Relaxed structures: Fm-3m PbSe(100) on F-43m BAs(110)

5 cells of PbSe(100) on 6 of BAs(110), with [031] along [001]; the film is strained by +4.4% and −1.6% in the plane and −0.2% along its normal. The learned potential PET-MAD placed the film on the substrate, for up to three pairs of terminations. DFT then relaxed up to 6 Å on each side of the interface, with the rest of the substrate held and the rest of the film rigid, and the same atoms of each slab alone.

The interface (84 As, 84 B, 40 Pb and 40 Se atoms), relaxed in r2SCAN+rVV10:
248
Lattice="0 9.5609 0 -10.1409 0 0 0 0 60.48" pbc="T T F"
As -6.764 1.116 6.959
As -3.384 1.116 6.959
As -0.003 1.116 6.959
As -6.764 5.897 6.959
As -3.384 5.897 6.959
As -0.003 5.897 6.959
B -8.454 2.119 7.486
B -5.073 2.119 7.486
B -1.693 2.119 7.486
B -8.454 6.899 7.486
B -5.073 6.899 7.486
B -1.693 6.899 7.486
As -8.451 3.611 8.801
As -5.071 3.611 8.801
As -1.69 3.611 8.801
B -6.762 4.776 8.785
B -3.381 4.776 8.785
B -0.001 4.776 8.785
As -8.451 8.392 8.801
As -5.071 8.392 8.801
As -1.69 8.392 8.801
B -6.762 9.556 8.785
B -3.381 9.556 8.785
B -0.001 9.556 8.785
As -10.138 1.188 10.487
As -6.758 1.188 10.487
As -3.378 1.188 10.487
B -8.448 2.383 10.504
B -5.068 2.383 10.504
B -1.688 2.383 10.504
As -10.138 5.969 10.487
As -6.758 5.969 10.487
As -3.378 5.969 10.487
B -8.448 7.164 10.504
B -5.068 7.164 10.504
B -1.688 7.164 10.504
B -6.761 0 12.179
B -3.38 0 12.179
B 0 0 12.179
As -8.451 3.585 12.179
As -5.07 3.585 12.179
As -1.69 3.585 12.179
B -6.761 4.78 12.179
B -3.38 4.78 12.179
B 0 4.78 12.179
As -8.451 8.366 12.179
As -5.07 8.366 12.179
As -1.69 8.366 12.179
As -6.761 1.195 13.869
As -3.38 1.195 13.869
As 0 1.195 13.869
B -8.451 2.39 13.869
B -5.07 2.39 13.869
B -1.69 2.39 13.869
As -6.761 5.976 13.869
As -3.38 5.976 13.869
As 0 5.976 13.869
B -8.451 7.171 13.869
B -5.07 7.171 13.869
B -1.69 7.171 13.869
B -6.761 0 15.559
B -3.38 0 15.559
B 0 0 15.559
As -8.451 3.585 15.559
As -5.07 3.585 15.559
As -1.69 3.585 15.559
B -6.761 4.78 15.559
B -3.38 4.78 15.559
B 0 4.78 15.559
As -8.451 8.366 15.559
As -5.07 8.366 15.559
As -1.69 8.366 15.559
As -6.761 1.195 17.25
As -3.38 1.195 17.25
As 0 1.195 17.25
B -8.451 2.39 17.25
B -5.07 2.39 17.25
B -1.69 2.39 17.25
As -6.761 5.976 17.25
As -3.38 5.976 17.25
As 0 5.976 17.25
B -8.451 7.171 17.25
B -5.07 7.171 17.25
B -1.69 7.171 17.25
B -6.761 0 18.94
B -3.38 0 18.94
B 0 0 18.94
As -8.451 3.585 18.94
As -5.07 3.585 18.94
As -1.69 3.585 18.94
B -6.761 4.78 18.94
B -3.38 4.78 18.94
B 0 4.78 18.94
As -8.451 8.366 18.94
As -5.07 8.366 18.94
As -1.69 8.366 18.94
As -6.761 1.195 20.63
As -3.38 1.195 20.63
As 0 1.195 20.63
B -8.451 2.39 20.63
B -5.07 2.39 20.63
B -1.69 2.39 20.63
As -6.761 5.976 20.63
As -3.38 5.976 20.63
As 0 5.976 20.63
B -8.451 7.171 20.63
B -5.07 7.171 20.63
B -1.69 7.171 20.63
B -6.761 0 22.32
B -3.38 0 22.32
B 0 0 22.32
As -8.451 3.585 22.32
As -5.07 3.585 22.32
As -1.69 3.585 22.32
B -6.761 4.78 22.32
B -3.38 4.78 22.32
B 0 4.78 22.32
As -8.451 8.366 22.32
As -5.07 8.366 22.32
As -1.69 8.366 22.32
As -6.761 1.195 24.01
As -3.38 1.195 24.01
As 0 1.195 24.01
B -8.451 2.39 24.01
B -5.07 2.39 24.01
B -1.69 2.39 24.01
As -6.761 5.976 24.01
As -3.38 5.976 24.01
As 0 5.976 24.01
B -8.451 7.171 24.01
B -5.07 7.171 24.01
B -1.69 7.171 24.01
B -6.76 0.002 25.725
As -8.45 3.574 25.711
As -5.081 3.58 25.707
As -1.685 3.586 25.693
B -10.136 4.774 25.715
B -6.766 4.775 25.691
B -3.386 4.758 25.677
As -8.452 8.363 25.704
As -5.075 8.363 25.705
As -1.688 8.361 25.683
B -3.385 9.545 25.676
B 0.001 9.548 25.681
B -1.682 7.132 27.319
As -10.136 1.22 27.386
As -3.385 1.233 27.363
B -8.421 2.378 27.399
B -5.09 2.373 27.387
B -1.693 2.385 27.363
As -6.77 6.022 27.389
As -3.381 5.983 27.37
As 0 5.952 27.432
B -8.484 7.157 27.374
B -5.06 7.177 27.397
As -6.76 1.176 27.452
B -6.784 4.522 28.69
B -3.418 9.299 28.661
B -0.006 9.283 28.718
B -3.382 4.531 28.757
As -1.672 3.504 29.128
B -10.125 4.723 29.1
As -8.45 8.299 29.123
As -1.728 8.281 29.076
B -6.775 9.528 29.141
As -8.451 3.505 29.175
As -5.089 3.538 29.185
As -5.061 8.305 29.193
Se -7.034 0.808 31.053
Se -10.099 5.37 31.105
Pb -2.542 6.543 31.323
Pb -0.833 2.36 31.798
Pb -8.456 7.822 32.026
Pb -6.369 3.806 32.108
Pb -4.405 0.115 32.224
Se -5.803 6.562 32.181
Se -3.569 2.929 32.307
Se -1.302 8.95 32.285
Se -4.667 0.042 35.118
Se -0.486 2.015 35.142
Se -6.582 3.802 35.145
Se -2.497 5.809 35.079
Pb -5.646 6.703 35.078
Pb -3.537 2.973 35.184
Se -8.639 7.699 35.248
Pb -1.526 8.662 35.155
Pb -7.706 1.017 35.307
Pb -9.807 4.879 35.291
Pb -4.612 0.066 38.232
Se -7.654 1.022 38.232
Pb -0.555 1.978 38.232
Se -3.598 2.934 38.232
Pb -6.64 3.89 38.232
Se -9.682 4.846 38.232
Pb -2.584 5.803 38.232
Se -5.626 6.759 38.232
Pb -8.668 7.715 38.232
Se -1.57 8.671 38.232
Se -4.612 0.066 41.3
Pb -7.654 1.022 41.3
Se -0.555 1.978 41.3
Pb -3.598 2.934 41.3
Se -6.64 3.89 41.3
Pb -9.682 4.846 41.3
Se -2.584 5.803 41.3
Pb -5.626 6.759 41.3
Se -8.668 7.715 41.3
Pb -1.57 8.671 41.3
Pb -4.612 0.066 44.367
Se -7.654 1.022 44.367
Pb -0.555 1.978 44.367
Se -3.598 2.934 44.367
Pb -6.64 3.89 44.367
Se -9.682 4.846 44.367
Pb -2.584 5.803 44.367
Se -5.626 6.759 44.367
Pb -8.668 7.715 44.367
Se -1.57 8.671 44.367
Se -4.612 0.066 47.435
Pb -7.654 1.022 47.435
Se -0.555 1.978 47.435
Pb -3.598 2.934 47.435
Se -6.64 3.89 47.435
Pb -9.682 4.846 47.435
Se -2.584 5.803 47.435
Pb -5.626 6.759 47.435
Se -8.668 7.715 47.435
Pb -1.57 8.671 47.435
Pb -4.59 0.058 50.622
Se -7.59 1.014 50.616
Pb -0.533 1.97 50.622
Se -3.534 2.926 50.616
Pb -6.618 3.883 50.622
Se -9.618 4.839 50.616
Pb -2.562 5.795 50.622
Se -5.562 6.751 50.616
Pb -8.646 7.707 50.622
Se -1.505 8.663 50.616
Se -4.464 0.04 53.522
Pb -7.803 1.026 53.495
Se -0.407 1.953 53.522
Pb -3.747 2.938 53.495
Se -6.492 3.865 53.522
Pb -9.832 4.85 53.495
Se -2.435 5.777 53.522
Pb -5.775 6.762 53.495
Se -8.52 7.689 53.522
Pb -1.719 8.675 53.495

The strained slab of Fm-3m PbSe(100) alone (40 Pb and 40 Se atoms), relaxed in r2SCAN+rVV10:
80
Lattice="0 9.5609 0 -10.1409 0 0 0 0 34.56" pbc="T T F"
Pb -4.7 0.065 6.641
Se -7.473 0.985 6.583
Pb -0.644 1.975 6.641
Se -3.416 2.899 6.585
Pb -6.728 3.887 6.64
Se -9.5 4.81 6.585
Pb -2.672 5.801 6.643
Se -5.445 6.721 6.585
Pb -8.757 7.713 6.641
Se -1.389 8.633 6.584
Se -4.492 0.041 9.526
Pb -7.623 1.01 9.501
Se -0.436 1.951 9.526
Pb -3.566 2.923 9.502
Se -6.52 3.864 9.525
Pb -9.652 4.834 9.503
Se -2.464 5.776 9.526
Pb -5.594 6.747 9.503
Se -8.548 7.688 9.526
Pb -1.538 8.658 9.502
Pb -4.559 0.055 12.679
Se -7.601 1.011 12.679
Pb -0.502 1.967 12.679
Se -3.545 2.923 12.679
Pb -6.587 3.879 12.679
Se -9.629 4.835 12.679
Pb -2.53 5.792 12.679
Se -5.573 6.748 12.679
Pb -8.615 7.704 12.679
Se -1.516 8.66 12.679
Se -4.559 0.055 15.746
Pb -7.601 1.011 15.746
Se -0.502 1.967 15.746
Pb -3.545 2.923 15.746
Se -6.587 3.879 15.746
Pb -9.629 4.835 15.746
Se -2.53 5.792 15.746
Pb -5.573 6.748 15.746
Se -8.615 7.704 15.746
Pb -1.516 8.66 15.746
Pb -4.559 0.055 18.814
Se -7.601 1.011 18.814
Pb -0.502 1.967 18.814
Se -3.545 2.923 18.814
Pb -6.587 3.879 18.814
Se -9.629 4.835 18.814
Pb -2.53 5.792 18.814
Se -5.573 6.748 18.814
Pb -8.615 7.704 18.814
Se -1.516 8.66 18.814
Se -4.559 0.055 21.881
Pb -7.601 1.011 21.881
Se -0.502 1.967 21.881
Pb -3.545 2.923 21.881
Se -6.587 3.879 21.881
Pb -9.629 4.835 21.881
Se -2.53 5.792 21.881
Pb -5.573 6.748 21.881
Se -8.615 7.704 21.881
Pb -1.516 8.66 21.881
Pb -4.537 0.047 25.069
Se -7.537 1.003 25.063
Pb -0.48 1.96 25.069
Se -3.48 2.916 25.063
Pb -6.565 3.872 25.069
Se -9.565 4.828 25.063
Pb -2.509 5.784 25.069
Se -5.508 6.74 25.063
Pb -8.593 7.696 25.069
Se -1.452 8.652 25.063
Pb -7.75 1.015 27.942
Pb -3.694 2.927 27.942
Pb -9.778 4.839 27.942
Pb -5.722 6.752 27.942
Pb -1.666 8.664 27.942
Se -4.41 0.029 27.968
Se -0.354 1.942 27.968
Se -6.439 3.854 27.968
Se -2.382 5.766 27.968
Se -8.467 7.678 27.968
